Relaxed surfaces of FeSe2Li (P3m1)

Miller indices refer to the conventional cell with roughly a = 4.0 Å, c = 6.7 Å. A slab's termination, or an adsorbate's site, needn't be the most stable one. Unless it was free, the lattice is the bulk crystal's, which may come from another functional.

A (11-22) slab (16 Fe, 16 Li and 32 Se atoms), relaxed in r2SCAN+rVV10 with the first 24 atoms held:
64
Lattice="6.8863 0 0 0.0943 15.4877 0 0 0 27.6499" pbc="T T F"
Se 2.273 2.095 11.586
Se 2.32 9.839 11.586
Se 1.163 5.859 11.761
Se 1.21 13.603 11.761
Li 4.567 1.398 12.161
Fe 5.736 5.089 12.186
Li 4.615 9.142 12.161
Fe 5.783 12.833 12.186
Se 5.716 3.186 13.407
Se 4.606 6.853 13.42
Se 5.764 10.93 13.407
Se 4.654 14.597 13.42
Li 1.124 2.351 13.751
Li 1.171 10.094 13.751
Fe 2.292 6.115 13.899
Fe 2.34 13.859 13.899
Se 2.273 4.141 15.001
Se 2.32 11.885 15.001
Se 1.116 0.161 15.176
Se 1.163 7.905 15.176
Li 4.567 3.444 15.576
Fe 5.736 7.135 15.6
Li 4.615 11.188 15.576
Fe 5.783 14.879 15.6
Se 2.084 7.647 7.997
Se 2.131 15.39 7.997
Se 1.062 3.78 8.653
Se 1.109 11.524 8.653
Li 0.298 6.404 9.222
Li 0.346 14.148 9.222
Fe 1.25 1.484 9.43
Li 3.96 7.175 9.428
Fe 1.297 9.228 9.43
Li 4.007 14.919 9.428
Se 5.84 0.924 10.025
Se 4.754 4.732 10.014
Se 5.887 8.668 10.025
Se 4.801 12.476 10.014
Fe 2.413 4.189 10.514
Fe 2.46 11.933 10.514
Fe 6.669 3.046 10.761
Fe 6.716 10.79 10.761
Se 6.204 5.065 16.642
Se 6.252 12.809 16.642
Se 4.502 1.018 16.842
Se 4.549 8.762 16.842
Fe 2.099 0.588 17.366
Li 1.969 4.702 17.445
Fe 2.146 8.331 17.366
Li 2.016 12.446 17.445
Se 1.169 2.518 18.403
Se 4.716 4.488 18.441
Se 1.216 10.261 18.403
Se 4.763 12.232 18.441
Fe 5.654 2.247 18.682
Fe 5.701 9.99 18.682
Se 1.885 6.685 18.949
Se 1.932 14.429 18.949
Li 4.413 7.027 19.19
Li 4.46 14.771 19.19
Li 0.816 0.814 20.27
Li 0.863 8.558 20.27
Se 5.214 1.159 20.626
Se 5.262 8.903 20.626

A (11-20) slab (8 Fe, 8 Li and 16 Se atoms), relaxed in r2SCAN+rVV10 with the first 16 atoms held:
32
Lattice="6.6426 0 0 -0.0489 6.8861 0 0 0 28.2044" pbc="T T F"
Fe 0.013 2.293 11.12
Se 2.273 2.289 11.051
Se 5.76 4.6 11.088
Li 3.15 4.59 11.185
Li 3.174 1.147 13.039
Se 5.784 1.157 13.135
Fe -0.012 5.736 13.104
Se 2.248 5.732 13.173
Se 2.273 2.289 15.031
Fe 0.013 2.293 15.101
Se 5.76 4.6 15.069
Li 3.15 4.59 15.166
Li 3.174 1.147 17.019
Se 5.784 1.157 17.116
Fe -0.012 5.736 17.084
Se 2.248 5.732 17.154
Se 2.517 2.056 7.024
Li 3.673 4.256 7.181
Se 6.152 4.415 7.414
Fe 1.295 3.057 8.637
Se 2.423 5.442 9.046
Li 3.411 0.954 9.081
Se 6.012 1.22 9.143
Fe 0.085 5.812 9.169
Fe 0.11 2.369 19.035
Li 3.386 4.397 19.124
Se 5.988 4.663 19.061
Se 2.449 1.999 19.158
Fe 1.271 6.5 19.568
Se 6.177 0.972 20.79
Li 3.698 0.812 21.023
Se 2.493 5.499 21.182

A (01-12) slab (12 Fe, 12 Li and 24 Se atoms, net moment 0.5 μB), relaxed in r2SCAN+rVV10 with the first 18 atoms held:
48
Lattice="7.9611 0 0 0 9.6018 0 0 0 28.4316" pbc="T T F"
Fe 0.003 2.994 11.834
Fe 3.984 2.994 11.834
Se 3.952 0.715 12.8
Se 7.933 0.715 12.8
Li 1.922 6.019 13.303
Li 5.902 6.019 13.303
Se 3.914 4.571 13.452
Se 7.895 4.571 13.452
Fe 1.987 0.508 14.216
Fe 5.968 0.508 14.216
Se 2.019 7.83 15.182
Se 5.999 7.83 15.182
Li 0.068 3.533 15.685
Li 4.049 3.533 15.685
Se 2.057 2.085 15.834
Se 6.037 2.085 15.834
Fe 0.003 7.623 16.598
Fe 3.984 7.623 16.598
Se 4.08 5.45 8.145
Li 6.11 1.718 8.241
Se 0.144 5.485 8.18
Se 4.494 9.411 8.57
Se 0.234 0.641 8.946
Fe 2.103 5.344 9.461
Fe 6.119 5.414 9.465
Li 0.201 7.728 9.512
Fe 4.281 7.356 9.614
Li 2.489 0.198 10.045
Li 6.219 0.097 10.546
Se 2.038 3.05 10.468
Se 5.981 3.147 10.465
Se 2.268 7.198 10.947
Se 6.169 7.171 11.094
Se 0.032 5.33 17.518
Se 3.976 5.334 17.521
Li 1.935 0.936 18.014
Li 5.891 0.969 18.041
Se 7.89 9.124 18.297
Se 3.925 9.021 18.414
Fe 5.962 4.913 18.799
Fe 2.085 4.779 18.901
Se 6.306 2.857 19.816
Li 3.991 6.979 19.839
Se 1.669 2.736 19.911
Li 0.182 7.64 20.185
Fe 0.055 4.479 20.286
Se 6.268 6.13 20.812
Se 1.87 5.98 20.96

A (10-12) slab (12 Fe, 12 Li and 24 Se atoms), relaxed in r2SCAN+rVV10 with the first 16 atoms held:
48
Lattice="7.9611 0 0 0 9.5339 0 0 0 27.769" pbc="T T F"
Fe 1.987 0.805 11.868
Fe 5.968 0.805 11.868
Se 3.952 2.228 12.024
Se 7.933 2.228 12.024
Li 1.922 6.51 12.545
Li 5.902 6.51 12.545
Se 2.057 8.779 13.502
Se 6.037 8.779 13.502
Fe 0.003 3.275 14.267
Fe 3.984 3.275 14.267
Se 2.019 4.698 14.423
Se 5.999 4.698 14.423
Li 0.068 8.98 14.944
Li 4.049 8.98 14.944
Se 3.914 1.715 15.901
Se 7.895 1.715 15.901
Se 1.063 6.614 7.645
Se 5.044 6.614 7.646
Li 1.033 1.777 8.264
Li 5.013 1.778 8.263
Se 2.992 3.317 8.478
Se 6.973 3.317 8.478
Fe 3.112 5.641 8.606
Fe 7.093 5.641 8.606
Fe 0.342 7.933 9.609
Fe 4.323 7.933 9.61
Se 2.298 9.397 9.647
Se 6.278 9.398 9.646
Li 0.947 3.886 10.177
Li 4.928 3.886 10.178
Se 3.746 6.045 10.957
Se 7.727 6.046 10.957
Fe 2 5.72 16.667
Fe 5.969 5.685 16.695
Se 3.961 7.121 16.814
Se 7.934 7.107 16.816
Li 1.919 2.383 17.06
Li 5.901 1.954 17.463
Se 2.016 4.308 18.467
Se 5.983 4.274 18.501
Se 1.981 0.424 18.638
Fe 0.156 8.541 18.848
Fe 3.815 8.547 18.853
Li 0.038 5.493 19.213
Li 3.974 5.5 19.242
Se 5.963 9.412 19.179
Se 0.801 7.349 20.832
Se 3.168 7.359 20.836

A (11-20) slab (24 Fe, 24 Li and 48 Se atoms), relaxed in r2SCAN+rVV10 with the first 36 atoms held:
96
Lattice="6.6426 0 0 -0.1466 20.6583 0 0 0 30.1968" pbc="T T F"
Li 3.174 1.147 13.039
Li 3.125 8.033 13.039
Li 3.076 14.919 13.039
Se 5.784 1.157 13.135
Fe -0.012 5.736 13.104
Se 5.736 8.043 13.135
Fe -0.061 12.622 13.104
Se 5.687 14.929 13.135
Fe -0.11 19.508 13.104
Se 2.248 5.732 13.173
Se 2.199 12.619 13.173
Se 2.15 19.505 13.173
Se 2.273 2.289 15.031
Se 2.224 9.176 15.031
Se 2.175 16.062 15.031
Fe 0.013 2.293 15.101
Se 5.76 4.6 15.069
Fe -0.036 9.179 15.101
Se 5.711 11.486 15.069
Fe -0.085 16.065 15.101
Se 5.662 18.372 15.069
Li 3.15 4.59 15.166
Li 3.101 11.476 15.166
Li 3.052 18.362 15.166
Li 3.174 1.147 17.019
Li 3.125 8.033 17.019
Li 3.076 14.919 17.019
Se 5.784 1.157 17.116
Fe -0.012 5.736 17.084
Se 5.736 8.043 17.116
Fe -0.061 12.622 17.084
Se 5.687 14.929 17.116
Fe -0.11 19.508 17.084
Se 2.248 5.732 17.154
Se 2.199 12.619 17.154
Se 2.15 19.505 17.154
Se 2.302 1.945 6.8
Li 3.476 4.096 7.144
Se 5.926 4.232 7.5
Fe 1.108 2.846 8.497
Li 3.536 0.765 8.627
Se 2.2 12.393 8.876
Li 3.38 14.539 8.991
Se 2.284 5.184 9.093
Se 2.379 19.153 9.067
Se 6.134 1.009 9.254
Fe 6.58 5.641 9.253
Se 5.872 7.87 9.297
Se 5.859 14.848 9.322
Li 3.33 7.494 9.386
Fe 0.885 13.444 10.366
Fe 1.046 20.214 10.524
Se 2.325 1.925 10.778
Se 2.378 9.142 10.943
Se 2.216 15.691 10.895
Li 3.251 11.508 11.043
Fe 0.09 9.146 11.097
Se 5.926 11.539 11.083
Fe -0.071 16.094 11.123
Se 5.873 18.47 11.062
Fe 0.009 2.225 11.162
Se 5.723 4.475 11.24
Li 3.209 18.141 11.21
Li 3.105 4.39 11.296
Se 5.65 18.314 18.942
Fe -0.043 9.263 19.004
Li 3.047 11.266 19.022
Se 5.63 11.501 18.953
Se 2.392 2.242 19.101
Fe 0.106 2.275 19.111
Se 6.05 4.681 19.098
Fe 6.427 16.004 19.108
Li 3.032 18.219 19.061
Li 3.457 4.493 19.156
Se 2.301 8.852 19.199
Fe 1.301 6.473 19.521
Se 2.068 15.906 19.461
Li 3.334 0.756 20.834
Se 6.068 8.092 20.934
Se 5.856 1.037 20.967
Fe 6.441 12.588 21.045
Fe -0.07 19.455 20.985
Se 5.685 14.894 21.098
Se 2.535 5.636 21.192
Se 2.081 12.049 21.185
Se 2.257 19.083 21.253
Li 3.08 14.508 21.391
Li 3.389 8.018 21.488
Fe 0.993 16.757 21.697
Fe 0.736 9.983 21.913
Se 5.919 18.107 22.74
Se 5.643 11.356 22.827
Li 3.468 17.739 23.014
Li 3.164 11.112 23.273
Se 2.124 15.707 23.356
Se 2.022 8.95 23.451
